Relaxed structures: R-3c AlF3(0001) on P63/mmc MoS2(0001)

4 cells of AlF3(0001) on 9 of MoS2(0001), with [2-1-10] along [11-20]; the film is strained by −0.7% and −0.7% in the plane and +0.3% along its normal. The learned potential PET-MAD placed the film on the substrate, for up to three pairs of terminations. DFT then relaxed up to 6 Å on each side of the interface, with the rest of the substrate held and the rest of the film rigid, and the same atoms of each slab alone.

The interface (36 Al, 108 F, 36 Mo and 72 S atoms), relaxed in r2SCAN+rVV10:
252
Lattice="9.5243 0 0 -4.7622 8.2483 0 0 0 57.6" pbc="T T F"
S 1.586 0.918 6.913
S 4.761 0.918 6.913
S 7.936 0.918 6.913
S -0.001 3.667 6.913
S 3.174 3.667 6.913
S 6.348 3.667 6.913
S -1.589 6.417 6.913
S 1.586 6.417 6.913
S 4.761 6.417 6.913
Mo -0.002 1.833 8.469
Mo 3.173 1.833 8.469
Mo 6.347 1.833 8.469
Mo -1.59 4.583 8.469
Mo 1.585 4.583 8.469
Mo 4.76 4.583 8.469
Mo -3.177 7.332 8.469
Mo -0.002 7.332 8.469
Mo 3.173 7.332 8.469
S 1.585 0.918 10.024
S 4.76 0.918 10.024
S 7.935 0.918 10.024
S -0.002 3.668 10.024
S 3.173 3.668 10.024
S 6.348 3.668 10.024
S -1.589 6.417 10.024
S 1.585 6.417 10.024
S 4.76 6.417 10.024
S 0 1.833 13.074
S 3.175 1.833 13.074
S 6.349 1.833 13.074
S -1.587 4.582 13.074
S 1.587 4.582 13.074
S 4.762 4.582 13.074
S -3.175 7.332 13.074
S 0 7.332 13.074
S 3.175 7.332 13.074
Mo 1.587 0.916 14.63
Mo 4.762 0.916 14.63
Mo 7.937 0.916 14.63
Mo 0 3.666 14.63
Mo 3.175 3.666 14.63
Mo 6.349 3.666 14.63
Mo -1.587 6.415 14.63
Mo 1.587 6.415 14.63
Mo 4.762 6.415 14.63
S 0 1.833 16.186
S 3.175 1.833 16.186
S 6.349 1.833 16.186
S -1.587 4.582 16.186
S 1.587 4.582 16.186
S 4.762 4.582 16.186
S -3.175 7.332 16.186
S 0 7.332 16.186
S 3.175 7.332 16.186
S 1.587 0.916 19.275
S 4.762 0.916 19.275
S 7.937 0.916 19.275
S 0 3.666 19.275
S 3.175 3.666 19.275
S 6.349 3.666 19.275
S -1.587 6.415 19.275
S 1.587 6.415 19.275
S 4.762 6.415 19.275
Mo 0 1.833 20.831
Mo 3.175 1.833 20.831
Mo 6.349 1.833 20.831
Mo -1.587 4.582 20.831
Mo 1.587 4.582 20.831
Mo 4.762 4.582 20.831
Mo -3.175 7.332 20.831
Mo 0 7.332 20.831
Mo 3.175 7.332 20.831
S 1.587 0.916 22.387
S 4.762 0.916 22.387
S 7.937 0.916 22.387
S 0 3.666 22.387
S 3.175 3.666 22.387
S 6.349 3.666 22.387
S -1.587 6.415 22.387
S 1.587 6.415 22.387
S 4.762 6.415 22.387
S -3.17 7.328 25.443
S 3.173 7.323 25.448
S 0.004 1.829 25.453
S 3.181 1.829 25.46
S 6.351 1.825 25.457
S -1.586 4.57 25.456
S 1.589 4.572 25.462
S 4.761 4.563 25.459
S 0.005 7.327 25.452
Mo 1.592 0.91 27.004
Mo 4.766 0.908 27.015
Mo 7.941 0.909 27.005
Mo 0 3.658 27.016
Mo 3.173 3.656 27.022
Mo 6.353 3.654 27.014
Mo -1.585 6.409 27
Mo 1.587 6.407 27.01
Mo 4.767 6.406 26.997
S -3.175 7.324 28.549
S 3.188 7.321 28.55
S 0.007 1.816 28.559
S 3.174 1.819 28.573
S 6.361 1.819 28.567
S -1.591 4.586 28.559
S 1.584 4.579 28.573
S 4.765 4.581 28.569
S -0.006 7.32 28.561
F 1.708 7.528 31.144
F -0.587 3.376 31.152
F 5.059 2.722 31.389
F -2.007 6.952 31.404
F 2.563 3.645 31.672
F 4.972 7.761 31.652
Al 3.984 3.32 32.49
Al -3.137 7.47 32.493
Al 1.766 7.507 32.746
Al -0.593 3.384 32.756
F 1.307 0.672 33.543
F 7.918 2.217 33.534
F 3.703 4.782 33.541
F 0.765 6.338 33.533
F 5.971 0.671 33.566
F 0.848 3.127 33.65
F -1.17 4.801 33.557
F 5.661 6.289 33.639
F 3.22 7.232 33.616
F 3.275 2.157 33.656
F 5.548 3.201 33.722
F -1.602 7.331 33.755
Al 4.204 6.069 34.645
Al 1.818 1.946 34.661
Al 6.465 2.053 34.657
Al -0.676 6.176 34.667
F 2.698 0.835 35.745
F 7.467 0.885 35.651
F 0.333 1.716 35.679
F 5.084 1.735 35.739
F 2.275 3.346 35.701
F 7.082 3.362 35.713
F 0.32 5 35.658
F 5.086 4.961 35.733
F 2.717 5.833 35.667
F -2.058 5.858 35.746
F -0.049 7.489 35.718
F 4.652 7.469 35.694
Al 8.905 0.605 36.733
Al 1.764 4.73 36.733
Al 4.152 0.6 36.763
Al 6.531 4.724 36.763
F 0.83 0.353 37.794
F 5.592 0.353 37.794
F -1.118 1.975 37.796
F 3.644 1.975 37.796
F 0.831 3.603 37.795
F 5.593 3.603 37.795
F -1.551 4.478 37.794
F 3.211 4.478 37.794
F -3.499 6.099 37.796
F 1.263 6.099 37.796
F -1.55 7.727 37.795
F 3.212 7.727 37.795
Al -0.613 3.352 38.837
Al 4.149 3.352 38.837
Al -2.994 7.476 38.837
Al 1.768 7.476 38.837
F 2.274 0.604 39.878
F 7.036 0.604 39.878
F 0.324 2.223 39.878
F 5.087 2.223 39.878
F 2.704 3.105 39.878
F 7.466 3.105 39.878
F -0.107 4.728 39.878
F 4.655 4.728 39.878
F -2.057 6.347 39.878
F 2.705 6.347 39.878
F 0.322 7.229 39.878
F 5.085 7.229 39.878
Al 1.768 1.977 40.921
Al 6.53 1.977 40.921
Al -0.613 6.101 40.921
Al 4.149 6.101 40.921
F 0.831 0.854 41.966
F 5.593 0.854 41.966
F 3.211 1.728 41.965
F 7.973 1.728 41.965
F 1.263 3.349 41.967
F 6.025 3.349 41.967
F -1.55 4.978 41.966
F 3.212 4.978 41.966
F 0.83 5.852 41.965
F 5.592 5.852 41.965
F -1.118 7.473 41.967
F 3.644 7.473 41.967
Al 4.149 0.602 43.008
Al 8.911 0.602 43.008
Al 1.768 4.726 43.008
Al 6.53 4.726 43.008
F 2.704 0.355 44.049
F 7.466 0.355 44.049
F -0.107 1.979 44.049
F 4.655 1.979 44.049
F -2.057 3.598 44.049
F 2.705 3.598 44.049
F 0.323 4.479 44.049
F 5.085 4.479 44.049
F -2.488 6.103 44.049
F 2.274 6.103 44.049
F -4.438 7.722 44.049
F 0.324 7.722 44.049
Al 4.147 3.347 45.102
Al -0.614 3.357 45.079
Al -2.996 7.471 45.102
Al 1.767 7.481 45.079
F 1.24 0.602 46.139
F 5.992 0.593 46.148
F 3.197 2.22 46.143
F 7.977 2.225 46.11
F 0.84 3.126 46.105
F -1.151 4.717 46.148
F 3.622 4.726 46.139
F 0.833 6.349 46.11
F 5.578 6.344 46.143
F 3.222 7.25 46.105
F 5.582 3.076 46.194
F -1.561 7.2 46.194
Al 6.593 1.921 47.191
Al 1.712 1.992 47.174
Al -0.55 6.046 47.191
Al 4.094 6.117 47.174
F 7.544 0.818 48.142
F 0.401 4.943 48.142
F 2.692 0.813 48.178
F 0.269 1.79 48.207
F 5.073 4.937 48.178
F 2.65 5.914 48.207
F 5.143 1.724 48.307
F 2.276 3.278 48.259
F 7.072 3.285 48.342
F -2.001 5.848 48.307
F -0.071 7.41 48.342
F 4.657 7.402 48.259
Al 4.119 0.6 49.115
Al 6.5 4.724 49.115
Al 9.113 0.55 49.353
Al 1.97 4.674 49.353
F 1.05 0.367 50.145
F 3.431 4.492 50.145
F 7.954 0.558 50.541
F 0.81 4.683 50.541
F 4.086 0.715 50.722
F 6.467 4.839 50.722

The strained slab of R-3c AlF3(0001) alone (36 Al and 108 F atoms), relaxed in r2SCAN+rVV10:
144
Lattice="9.5243 0 0 -4.7622 8.2483 0 0 0 33.6" pbc="T T F"
F -0.615 3.332 7.012
F 1.783 7.438 7.001
F 4.99 2.79 7.243
F -2.071 7.186 7.226
F 2.498 3.689 7.599
F 4.871 7.763 7.593
Al 3.93 3.328 8.383
Al -3.204 7.492 8.383
Al -0.597 3.354 8.618
Al 1.78 7.473 8.607
F 5.982 0.647 9.415
F 7.909 2.2 9.411
F -1.167 4.777 9.418
F 0.754 6.325 9.402
F 1.266 0.659 9.463
F 3.241 2.143 9.536
F 0.823 3.106 9.545
F 3.678 4.766 9.457
F 5.634 6.273 9.519
F 3.203 7.213 9.531
F 5.522 3.168 9.593
F -1.638 7.288 9.617
Al 6.451 2.029 10.53
Al 4.189 6.057 10.548
Al -0.69 6.156 10.537
Al 1.797 1.937 10.563
F 7.444 0.864 11.543
F 0.307 4.984 11.538
F 2.683 0.814 11.627
F 0.316 1.712 11.583
F 5.069 1.712 11.616
F 2.264 3.337 11.592
F 7.058 3.342 11.597
F 5.074 4.94 11.622
F -2.07 5.83 11.621
F 2.706 5.821 11.575
F -0.079 7.47 11.597
F 4.646 7.46 11.586
Al 4.135 0.583 12.647
Al 8.887 0.591 12.622
Al 1.746 4.717 12.623
Al 6.517 4.706 12.649
F 0.812 0.337 13.681
F 5.574 0.337 13.681
F 3.626 1.958 13.684
F 8.388 1.958 13.684
F 0.813 3.587 13.682
F 5.575 3.587 13.682
F -1.569 4.462 13.681
F 3.193 4.462 13.681
F 1.245 6.083 13.684
F 6.007 6.083 13.684
F -1.568 7.711 13.682
F 3.194 7.711 13.682
Al -0.631 3.336 14.724
Al 4.131 3.336 14.724
Al -3.012 7.46 14.724
Al 1.75 7.46 14.724
F 2.257 0.588 15.765
F 7.019 0.588 15.765
F 0.307 2.207 15.765
F 5.069 2.207 15.765
F 2.686 3.089 15.766
F 7.448 3.089 15.766
F -0.124 4.712 15.765
F 4.638 4.712 15.765
F -2.075 6.331 15.765
F 2.688 6.331 15.765
F 0.305 7.213 15.766
F 5.067 7.213 15.766
Al 1.75 1.961 16.809
Al 6.513 1.961 16.809
Al -0.631 6.085 16.809
Al 4.132 6.085 16.809
F 0.813 0.837 17.853
F 5.575 0.837 17.853
F 3.193 1.712 17.852
F 7.956 1.712 17.852
F 1.245 3.333 17.855
F 6.007 3.333 17.855
F -1.568 4.962 17.853
F 3.194 4.962 17.853
F 0.812 5.836 17.852
F 5.574 5.836 17.852
F -1.136 7.457 17.855
F 3.626 7.457 17.855
Al 4.131 0.586 18.895
Al 8.893 0.586 18.895
Al 1.75 4.71 18.895
Al 6.512 4.71 18.895
F 2.686 0.339 19.937
F 7.448 0.339 19.937
F -0.124 1.963 19.936
F 4.638 1.963 19.936
F 2.688 3.582 19.936
F 7.45 3.582 19.936
F 0.305 4.463 19.937
F 5.067 4.463 19.937
F -2.506 6.087 19.936
F 2.257 6.087 19.936
F 0.307 7.706 19.936
F 5.069 7.706 19.936
Al -0.632 3.341 20.967
Al 4.129 3.33 20.989
Al -3.014 7.455 20.989
Al 1.749 7.465 20.967
F 1.223 0.586 22.026
F 5.975 0.577 22.035
F 3.179 2.204 22.03
F 7.959 2.209 21.997
F 0.823 3.11 21.993
F -1.169 4.701 22.035
F 3.604 4.71 22.026
F 0.816 6.333 21.997
F 5.56 6.328 22.03
F 3.204 7.234 21.993
F 5.564 3.06 22.081
F -1.579 7.184 22.081
Al 6.575 1.905 23.079
Al 1.695 1.976 23.062
Al -0.568 6.029 23.079
Al 4.076 6.1 23.062
F 7.527 0.802 24.029
F 0.383 4.926 24.029
F 2.675 0.796 24.066
F 0.251 1.773 24.095
F 2.258 3.262 24.146
F 5.056 4.921 24.066
F 2.632 5.898 24.095
F 4.639 7.386 24.146
F 5.125 1.707 24.194
F 7.054 3.269 24.229
F -2.018 5.832 24.194
F -0.089 7.394 24.229
Al 4.101 0.584 25.002
Al 6.482 4.708 25.002
Al 9.096 0.533 25.24
Al 1.952 4.658 25.24
F 1.032 0.351 26.033
F 3.413 4.475 26.033
F 7.936 0.542 26.428
F 0.793 4.666 26.428
F 4.069 0.699 26.61
F 6.45 4.823 26.61

The interface (36 Al, 108 F, 36 Mo and 72 S atoms), relaxed in r2SCAN+rVV10:
252
Lattice="9.5243 0 0 -4.7622 8.2483 0 0 0 60.48" pbc="T T F"
S 1.586 0.918 7.425
S 4.761 0.918 7.425
S 7.936 0.918 7.425
S -0.001 3.667 7.425
S 3.174 3.667 7.425
S 6.348 3.667 7.425
S -1.589 6.417 7.425
S 1.586 6.417 7.425
S 4.761 6.417 7.425
Mo -0.002 1.833 8.981
Mo 3.173 1.833 8.981
Mo 6.347 1.833 8.981
Mo -1.59 4.583 8.981
Mo 1.585 4.583 8.981
Mo 4.76 4.583 8.981
Mo -3.177 7.332 8.981
Mo -0.002 7.332 8.981
Mo 3.173 7.332 8.981
S 1.585 0.918 10.536
S 4.76 0.918 10.536
S 7.935 0.918 10.536
S -0.002 3.668 10.536
S 3.173 3.668 10.536
S 6.348 3.668 10.536
S -1.589 6.417 10.536
S 1.585 6.417 10.536
S 4.76 6.417 10.536
S 0 1.833 13.586
S 3.175 1.833 13.586
S 6.349 1.833 13.586
S -1.587 4.582 13.586
S 1.587 4.582 13.586
S 4.762 4.582 13.586
S -3.175 7.332 13.586
S 0 7.332 13.586
S 3.175 7.332 13.586
Mo 1.587 0.916 15.142
Mo 4.762 0.916 15.142
Mo 7.937 0.916 15.142
Mo 0 3.666 15.142
Mo 3.175 3.666 15.142
Mo 6.349 3.666 15.142
Mo -1.587 6.415 15.142
Mo 1.587 6.415 15.142
Mo 4.762 6.415 15.142
S 0 1.833 16.697
S 3.175 1.833 16.697
S 6.349 1.833 16.697
S -1.587 4.582 16.697
S 1.587 4.582 16.697
S 4.762 4.582 16.697
S -3.175 7.332 16.697
S 0 7.332 16.697
S 3.175 7.332 16.697
S 1.587 0.916 19.787
S 4.762 0.916 19.787
S 7.937 0.916 19.787
S 0 3.666 19.787
S 3.175 3.666 19.787
S 6.349 3.666 19.787
S -1.587 6.415 19.787
S 1.587 6.415 19.787
S 4.762 6.415 19.787
Mo 0 1.833 21.343
Mo 3.175 1.833 21.343
Mo 6.349 1.833 21.343
Mo -1.587 4.582 21.343
Mo 1.587 4.582 21.343
Mo 4.762 4.582 21.343
Mo -3.175 7.332 21.343
Mo 0 7.332 21.343
Mo 3.175 7.332 21.343
S 1.587 0.916 22.899
S 4.762 0.916 22.899
S 7.937 0.916 22.899
S 0 3.666 22.899
S 3.175 3.666 22.899
S 6.349 3.666 22.899
S -1.587 6.415 22.899
S 1.587 6.415 22.899
S 4.762 6.415 22.899
S 0.015 1.821 25.992
S 3.189 1.822 25.994
S 6.369 1.819 25.997
S -1.568 4.558 25.988
S 1.599 4.561 25.989
S 4.776 4.564 25.999
S -3.158 7.319 25.989
S 0.017 7.322 25.985
S 3.194 7.322 25.994
Mo 1.602 0.903 27.547
Mo 4.778 0.902 27.548
Mo 0.015 3.649 27.543
Mo -1.566 6.394 27.536
Mo 1.603 6.399 27.539
Mo 4.78 6.4 27.548
Mo 7.958 0.904 27.554
Mo 3.186 3.652 27.554
Mo 6.369 3.652 27.551
S 0.02 1.828 29.107
S 3.189 1.813 29.105
S 6.366 1.818 29.109
S -1.563 4.566 29.101
S 1.586 4.571 29.092
S 4.78 4.569 29.105
S -3.14 7.309 29.085
S 0.016 7.314 29.099
S 3.187 7.313 29.1
F 2.901 3.709 31.61
F -4.468 7.962 31.605
Al 2.788 3.734 33.219
Al -4.413 7.898 33.217
F -1.264 7.369 33.842
F -1.016 2.369 33.919
F 5.857 3.261 33.854
F 1.252 3.524 33.933
F 1.349 6.506 33.935
F 1.066 0.981 34.014
F 3.579 2.421 34.015
F 3.431 5.104 34.013
F -3.579 6.587 33.977
F 3.605 7.669 33.979
Al 0.259 2.38 34.996
Al 2.625 6.504 35.008
Al 5.073 2.492 35.091
Al -2.077 6.621 35.071
F 4.176 1.246 36.027
F 6.522 2.081 36.024
F -2.989 5.384 35.999
F -0.629 6.218 36.022
F -0.555 1.207 36.128
F 1.771 2.187 36.059
F -0.2 3.758 36.055
F 4.513 3.805 36.114
F 1.821 5.328 36.131
F 4.14 6.315 36.067
F -2.617 7.935 36.098
F 2.166 7.882 36.075
Al 7.48 1.001 37.099
Al 2.703 1.067 37.109
Al 0.329 5.127 37.092
Al 5.08 5.195 37.105
F 6.03 0.778 38.148
F 3.244 2.429 38.131
F 7.963 2.402 38.135
F 6.023 4.048 38.131
F 0.811 6.527 38.129
F 5.626 6.552 38.13
F -1.123 8.165 38.136
F 1.266 0.814 38.17
F 1.251 4.012 38.165
F -1.11 4.9 38.15
F 3.653 4.936 38.175
F 3.636 8.132 38.166
Al -2.054 3.783 39.187
Al 2.708 3.783 39.187
Al -4.435 7.907 39.187
Al 0.327 7.907 39.187
F -0.178 1.031 40.232
F 4.584 1.031 40.232
F 1.771 2.659 40.231
F 6.533 2.659 40.231
F -0.611 3.534 40.23
F 4.151 3.534 40.23
F -2.559 5.155 40.232
F 2.203 5.155 40.232
F -0.61 6.784 40.231
F 4.152 6.784 40.231
F -2.992 7.658 40.23
F 1.77 7.658 40.23
Al 0.327 2.408 41.273
Al 5.089 2.408 41.273
Al -2.054 6.532 41.273
Al 2.708 6.532 41.273
F 1.264 1.279 42.314
F 6.026 1.279 42.314
F -1.118 2.161 42.315
F 3.644 2.161 42.315
F 0.833 3.785 42.314
F 5.595 3.785 42.314
F -1.117 5.404 42.314
F 3.645 5.404 42.314
F -3.5 6.285 42.315
F 1.263 6.285 42.315
F -1.548 7.909 42.314
F 3.214 7.909 42.314
Al 2.708 1.033 43.357
Al 7.47 1.033 43.357
Al 0.327 5.157 43.357
Al 5.089 5.157 43.357
F 4.151 0.785 44.401
F 8.913 0.785 44.401
F 2.203 2.406 44.403
F 6.965 2.406 44.403
F -0.61 4.034 44.402
F 4.152 4.034 44.402
F 1.77 4.909 44.401
F 6.532 4.909 44.401
F -0.178 6.53 44.403
F 4.584 6.53 44.403
F -2.991 8.158 44.402
F 1.771 8.158 44.402
Al -2.054 3.783 45.444
Al 2.708 3.783 45.444
Al -4.435 7.907 45.444
Al 0.327 7.907 45.444
F 5.593 1.028 46.492
F 0.855 1.05 46.47
F 3.625 2.641 46.48
F -1.099 2.666 46.505
F 6.031 3.513 46.505
F 1.271 3.566 46.514
F -1.55 5.152 46.492
F 3.236 5.175 46.47
F -3.518 6.765 46.48
F 1.282 6.79 46.505
F -1.112 7.637 46.505
F 3.652 7.69 46.514
Al 0.36 2.417 47.537
Al 5.057 2.396 47.545
Al -2.086 6.52 47.545
Al 2.741 6.541 47.537
F -0.56 1.237 48.544
F 4.498 3.786 48.534
F 1.821 5.361 48.544
F -2.645 7.91 48.534
F 4.146 1.247 48.583
F 6.478 2.107 48.614
F 1.788 2.162 48.6
F -0.221 3.777 48.63
F -2.997 5.371 48.583
F -0.665 6.232 48.614
F 4.169 6.286 48.6
F 2.16 7.902 48.63
Al 7.543 1.059 49.561
Al 0.4 5.183 49.561
Al 2.728 0.959 49.655
Al 5.109 5.083 49.655
F 1.118 0.947 50.686
F 3.224 2.4 50.695
F 1.094 3.88 50.67
F 5.769 3.991 50.734
F 3.499 5.071 50.686
F 5.605 6.525 50.695
F 3.475 8.004 50.67
F -1.374 8.115 50.734
F 7.791 2.134 50.803
F 0.648 6.258 50.803
Al 2.636 3.813 51.462
Al -4.508 7.937 51.462
F 2.552 3.745 53.089
F 4.933 7.869 53.089

The strained slab of R-3c AlF3(0001) alone (36 Al and 108 F atoms), relaxed in r2SCAN+rVV10:
144
Lattice="9.5243 0 0 -4.7622 8.2483 0 0 0 34.56" pbc="T T F"
F 2.819 3.719 6.532
F -4.323 7.843 6.534
Al 2.776 3.72 8.148
Al -4.367 7.845 8.15
F 5.873 3.264 8.82
F -1.271 7.388 8.82
F -1.033 2.372 8.891
F 3.591 2.42 8.944
F 1.253 3.505 8.893
F -3.551 6.544 8.944
F 1.35 6.497 8.889
F 3.634 7.63 8.893
F 1.048 0.956 8.961
F 3.429 5.08 8.957
Al 0.255 2.365 9.952
Al 5.076 2.485 10.042
Al 2.637 6.489 9.951
Al -2.067 6.61 10.042
F 4.17 1.244 10.974
F 6.522 2.077 10.984
F 1.775 2.171 10.999
F -0.191 3.751 11.011
F -2.974 5.368 10.973
F -0.62 6.202 10.982
F 4.153 6.295 11.004
F 2.191 7.873 11.013
F -0.56 1.191 11.075
F 4.522 3.791 11.071
F 1.824 5.318 11.079
F -2.621 7.917 11.069
Al 7.48 0.989 12.055
Al 2.703 1.062 12.064
Al 0.337 5.114 12.055
Al 5.085 5.184 12.064
F 1.275 0.802 13.131
F 6.031 0.768 13.105
F 3.245 2.422 13.088
F 7.951 2.392 13.094
F 1.257 4.001 13.13
F 6.03 4.044 13.095
F -1.111 4.892 13.106
F 3.654 4.926 13.129
F 0.81 6.517 13.093
F 5.624 6.546 13.088
F 3.638 8.122 13.129
F -1.113 8.171 13.095
Al -2.05 3.776 14.15
Al 2.712 3.776 14.15
Al -4.431 7.9 14.15
Al 0.331 7.9 14.15
F -0.174 1.024 15.195
F 4.588 1.024 15.195
F 1.775 2.652 15.194
F 6.537 2.652 15.194
F -0.607 3.527 15.193
F 4.155 3.527 15.193
F -2.555 5.148 15.195
F 2.207 5.148 15.195
F -0.606 6.777 15.194
F 4.156 6.777 15.194
F -2.988 7.651 15.193
F 1.774 7.651 15.193
Al 0.331 2.401 16.236
Al 5.093 2.401 16.236
Al -2.05 6.525 16.236
Al 2.712 6.525 16.236
F 1.269 1.272 17.277
F 6.031 1.272 17.277
F -1.114 2.154 17.278
F 3.648 2.154 17.278
F 0.837 3.778 17.277
F 5.6 3.778 17.277
F -1.113 5.397 17.277
F 3.65 5.397 17.277
F -3.495 6.278 17.278
F 1.267 6.278 17.278
F -1.544 7.902 17.277
F 3.218 7.902 17.277
Al 2.712 1.026 18.32
Al 7.475 1.026 18.32
Al 0.331 5.15 18.32
Al 5.093 5.15 18.32
F 4.155 0.778 19.364
F 8.918 0.778 19.364
F 2.207 2.399 19.366
F 6.969 2.399 19.366
F -0.606 4.027 19.365
F 4.156 4.027 19.365
F 1.774 4.902 19.364
F 6.537 4.902 19.364
F -0.174 6.523 19.366
F 4.588 6.523 19.366
F -2.987 8.151 19.365
F 1.775 8.151 19.365
Al -2.05 3.776 20.407
Al 2.712 3.776 20.407
Al -4.431 7.9 20.407
Al 0.331 7.9 20.407
F 0.859 1.043 21.433
F 3.629 2.634 21.443
F 3.24 5.168 21.433
F -3.514 6.758 21.443
F 5.597 1.021 21.454
F -1.095 2.659 21.468
F 6.035 3.506 21.468
F 1.276 3.559 21.477
F -1.546 5.146 21.454
F 1.287 6.783 21.468
F -1.108 7.63 21.468
F 3.657 7.683 21.477
Al 0.364 2.41 22.5
Al 5.061 2.389 22.508
Al -2.082 6.513 22.508
Al 2.745 6.534 22.5
F -0.556 1.23 23.507
F 4.15 1.24 23.546
F 4.502 3.779 23.497
F -2.993 5.364 23.546
F 1.825 5.354 23.507
F -2.641 7.903 23.497
F 6.482 2.1 23.577
F 1.792 2.155 23.563
F -0.217 3.77 23.593
F -0.661 6.225 23.577
F 4.173 6.279 23.563
F 2.164 7.895 23.593
Al 7.548 1.052 24.523
Al 0.404 5.176 24.523
Al 2.732 0.952 24.618
Al 5.114 5.076 24.618
F 1.122 0.94 25.649
F 1.098 3.873 25.633
F 3.503 5.064 25.649
F 3.48 7.997 25.633
F 3.228 2.393 25.658
F 5.774 3.984 25.697
F 5.609 6.518 25.658
F -1.37 8.108 25.697
F 7.795 2.127 25.766
F 0.652 6.251 25.766
Al 2.64 3.806 26.424
Al -4.503 7.93 26.424
F 2.557 3.738 28.052
F 4.938 7.862 28.052
